Relaxed point defects in Sc3MoO7 (C2221)

Each is one defect in a periodic cell, named by the atoms that it adds and removes. Nearby atoms may have rearranged, and its site needn't be the most stable one. Unless it was free, the lattice is the bulk crystal's, which may come from another functional.

One Sc vacancy (Mo8O56Sc23, net moment 5 μB), relaxed in r2SCAN+U:
87
Lattice="-7.1768 0 7.0129 -7.1768 0 -7.0129 0 -9.9695 -21.0386" pbc="T T T"
Mo -3.786 -9.9 -24.483
Sc -7.439 -9.685 -24.246
O -7.503 -8.606 -22.567
O -9.757 -8.434 -21.275
Sc -7.256 -9.857 -20.967
Mo -3.522 -9.823 -21.035
O -5.331 -9.223 -20.815
O -10.84 -9.32 -19.27
Sc -5.274 -7.764 -19.259
Sc -9.348 -7.621 -19.324
O -3.402 -8.889 -19.239
O -7.567 -8.724 -19.187
O -8.604 -6.236 -17.891
O -5.768 -6.333 -17.776
Mo -7.201 -5.048 -17.624
O -5.186 -8.913 -17.47
O -12.566 -9.015 -17.413
O -2.157 -8.663 -17.308
O -9.861 -8.55 -17.05
O -7.335 -8.635 -15.922
Sc -5.576 -7.5 -15.899
Sc -1.85 -7.254 -15.835
Sc -8.812 -7.203 -15.779
O -3.799 -6.264 -15.847
O -10.374 -5.956 -15.783
O -7.092 -5.876 -15.814
O -9.746 -8.385 -14.385
O -5.262 -8.826 -14.276
Sc -10.208 -4.859 -14.067
Mo -6.925 -4.951 -14.025
O -5.636 -6.207 -13.769
O -1.89 -6.06 -13.772
O -8.486 -6.146 -13.717
O -13.678 -6.429 -13.316
O -10.942 -6.327 -12.519
O -7.387 -8.826 -12.396
Sc -5.464 -7.863 -12.348
O -6.906 -4.095 -12.302
Sc -9.054 -7.461 -12.191
O -3.9 -6.696 -11.747
O -6.616 -6.545 -11.268
O -9.044 -6.007 -10.684
Sc -10.934 -5.112 -10.743
Sc -3.599 -5.137 -10.559
Mo -7.211 -5.036 -10.561
O -8.233 -3.482 -10.352
O -5.439 -4.131 -10.273
O -10.663 -3.542 -9.098
Sc -9.014 -2.194 -8.94
O -6.991 -1.413 -8.878
Sc -5.244 -2.621 -8.774
O -7.369 -5.738 -8.742
O -3.412 -3.358 -8.579
Sc -10.681 -4.706 -7.373
O -8.732 -3.641 -7.401
O -12.62 -3.555 -7.326
O -5.907 -3.939 -7.231
O -1.216 -3.631 -7.199
O -8.979 -0.964 -7.193
Sc -7.002 -0.216 -7.079
Mo -7.371 -5.11 -7.024
O -4.881 -1.397 -6.972
O -10.952 -1.279 -5.693
Sc -8.934 -2.404 -5.64
O -7.048 -1.652 -5.595
Sc -5.391 -2.745 -5.43
O -10.592 -3.868 -5.281
O -3.343 -3.635 -5.342
O -7.591 -4.23 -5.245
Sc -12.421 -2.754 -5.151
Sc -1.455 -2.513 -5.241
O -4.688 -1.508 -3.97
O -9.047 -1.323 -3.801
Mo -10.655 -0.231 -3.797
O -2.009 -1.027 -3.7
O -5.594 -3.881 -3.624
O -11.985 -1.55 -3.48
O -8.042 -3.748 -2.77
Sc -5.267 -2.47 -2.124
O -10.387 -0.567 -1.868
O -6.987 -1.253 -1.776
O -3.898 -0.824 -1.687
Sc -8.936 -2.206 -1.647
Mo -10.758 -0.021 -0.111
O -9.12 -1.104 0.234
O -6.849 -1.399 1.719
Sc -7.057 -0.056 3.477

One O vacancy (Mo8O55Sc24, net moment 10 μB), relaxed in r2SCAN+U:
87
Lattice="-7.1768 0 7.0129 -7.1768 0 -7.0129 0 -9.9695 -21.0386" pbc="T T T"
Sc -7.364 -9.872 -24.541
O -7.33 -8.631 -22.719
O -9.627 -8.552 -21.403
Mo -10.783 -9.911 -20.992
O -5.431 -9.06 -21.017
Sc -7.298 -9.923 -20.945
O -3.433 -9.041 -19.456
O -7.451 -8.533 -19.369
O -10.849 -9.031 -19.275
Sc -5.355 -7.77 -19.311
Sc -9.291 -7.466 -19.31
O -6.157 -6.48 -17.87
O -8.848 -6.078 -17.71
Sc -7.392 -9.821 -17.532
O -9.336 -8.563 -17.502
Mo -10.773 -9.859 -17.399
O -5.215 -8.884 -17.431
O -12.462 -8.693 -17.386
O -2.194 -8.652 -17.287
Sc -5.593 -7.486 -15.949
Sc -9.028 -7.233 -15.898
O -10.955 -6.19 -15.881
Sc -1.666 -7.226 -15.789
O -3.849 -6.344 -15.791
O -7.442 -8.63 -15.7
Sc -12.635 -7.629 -15.554
O -7.074 -5.95 -15.604
O -10.489 -8.754 -15.337
O -5.277 -8.606 -14.201
O -5.522 -4.151 -14.016
O -8.995 -6.29 -13.889
O -1.583 -6.101 -13.922
Sc -10.978 -5.237 -13.879
Mo -7.33 -5.005 -13.888
O -12.819 -6.407 -13.831
O -3.938 -6.371 -12.4
O -7.393 -8.747 -12.303
Sc -5.43 -7.773 -12.286
O -6.788 -6.106 -12.281
O -7.351 -3.743 -12.275
Sc -9.121 -7.414 -12.109
O -10.956 -6.396 -12.084
O -8.91 -6.133 -10.571
Mo -7.237 -4.928 -10.615
Mo -14.279 -4.965 -10.476
Sc -10.591 -4.887 -10.387
Sc -3.373 -4.738 -10.41
O -5.455 -3.95 -10.416
O -8.671 -3.678 -10.233
O -6.927 -6.022 -8.968
O -6.924 -1.329 -8.879
O -3.357 -3.438 -8.836
Sc -5.094 -2.403 -8.818
Sc -9.002 -2.255 -8.728
O -10.59 -3.681 -8.565
O -1.075 -3.685 -7.525
O -5.435 -3.807 -7.254
O -8.223 -3.434 -7.254
Mo -7.069 -4.997 -7.133
O -9.024 -0.923 -6.969
Sc -10.663 -4.977 -6.931
O -5.009 -1.219 -6.935
O -10.434 -3.679 -5.27
O -3.392 -3.719 -5.312
Sc -5.316 -2.744 -5.34
Sc -8.565 -2.615 -5.287
O -6.98 -4.204 -5.246
Sc -12.659 -2.791 -5.191
O -6.899 -1.431 -5.182
Sc -1.669 -2.391 -5.064
O -4.347 -1.263 -4.241
O -11.774 -1.467 -3.865
O -9.053 -1.162 -3.766
O -1.876 -1.061 -3.51
O -5.475 -3.81 -3.252
O -8.41 -3.63 -3.251
Sc -8.965 -2.157 -1.811
O -3.79 -1.155 -1.836
O -10.599 -0.718 -1.796
O -6.987 -1.367 -1.718
Sc -5.21 -2.645 -1.551
Sc -14.16 -0.121 -0.068
Mo -3.662 -0.142 -0.053
O -4.67 -1.596 0.338
O -9.227 -1.163 0.277
O -6.977 -1.221 1.815
Mo -3.53 -0.01 3.404

One Mo vacancy (Mo7O56Sc24, net moment 2 μB), relaxed in r2SCAN+U:
87
Lattice="-7.1768 0 7.0129 -7.1768 0 -7.0129 0 -9.9695 -21.0386" pbc="T T T"
Mo -10.809 -9.952 -24.255
O -7.115 -8.555 -23.073
O -5.129 -8.734 -21.263
O -8.858 -8.633 -21.175
O -10.721 -9.341 -19.439
Sc -9.116 -7.726 -19.398
O -3.625 -9.251 -19.271
Sc -5.271 -7.696 -19.271
O -7.105 -8.684 -19.156
O -8.386 -6.274 -17.977
O -5.686 -6.186 -17.833
Sc -7.523 -9.949 -17.49
O -9.275 -8.743 -17.396
O -2.157 -8.68 -17.334
O -11.946 -8.675 -17.248
O -4.869 -8.613 -17.152
Sc -8.85 -7.352 -15.855
O -7.192 -8.52 -15.833
Sc -12.72 -7.327 -15.76
O -10.747 -6.245 -15.812
O -3.615 -6.233 -15.773
O -7.13 -5.791 -15.793
Sc -1.648 -7.445 -15.676
Sc -5.515 -7.355 -15.603
O -9.592 -8.689 -14.46
O -5.242 -8.558 -14.104
Sc -10.459 -5.174 -13.951
Mo -7.188 -4.943 -14.018
O -8.728 -6.361 -13.92
O -12.983 -6.341 -13.778
O -1.586 -6.086 -13.806
O -6.01 -6.191 -13.475
Sc -9.119 -7.739 -12.415
O -7.24 -8.736 -12.265
Sc -5.237 -7.689 -12.253
O -10.738 -6.458 -12.257
O -3.597 -6.508 -12.175
O -7.269 -4.047 -12.237
O -8.321 -6.213 -11.174
O -5.674 -6.212 -10.649
Sc -11.152 -4.985 -10.519
Mo -7.213 -4.985 -10.519
Sc -3.939 -4.985 -10.519
Mo -0.022 -4.985 -10.519
O -5.674 -3.757 -10.39
O -8.321 -3.757 -9.864
O -3.597 -3.461 -8.863
O -7.269 -5.922 -8.801
O -10.738 -3.511 -8.782
Sc -5.237 -2.28 -8.786
O -7.24 -1.233 -8.773
Sc -9.119 -2.231 -8.624
O -6.01 -3.778 -7.564
O -12.983 -3.629 -7.26
O -1.586 -3.883 -7.233
Sc -10.459 -4.795 -7.088
O -8.728 -3.609 -7.118
Mo -7.188 -5.026 -7.02
O -5.242 -1.411 -6.935
O -9.592 -1.28 -6.579
Sc -5.515 -2.614 -5.435
Sc -1.648 -2.524 -5.363
O -3.615 -3.737 -5.265
Sc -12.72 -2.643 -5.278
O -7.13 -4.179 -5.246
O -10.747 -3.725 -5.227
Sc -8.85 -2.617 -5.184
O -7.192 -1.449 -5.206
O -4.869 -1.356 -3.887
O -11.946 -1.294 -3.791
O -2.157 -1.289 -3.704
O -9.275 -1.226 -3.643
Sc -7.523 -0.02 -3.549
O -5.686 -3.783 -3.206
O -8.386 -3.696 -3.062
O -7.105 -1.286 -1.883
Sc -5.271 -2.273 -1.767
O -3.625 -0.719 -1.768
Sc -9.116 -2.243 -1.641
O -10.721 -0.628 -1.599
Sc -13.865 0 0
Sc -7.323 0 0
Mo -3.69 0 0
O -8.858 -1.336 0.136
O -5.129 -1.236 0.224
O -7.115 -1.414 2.034
Mo -10.809 -0.017 3.216
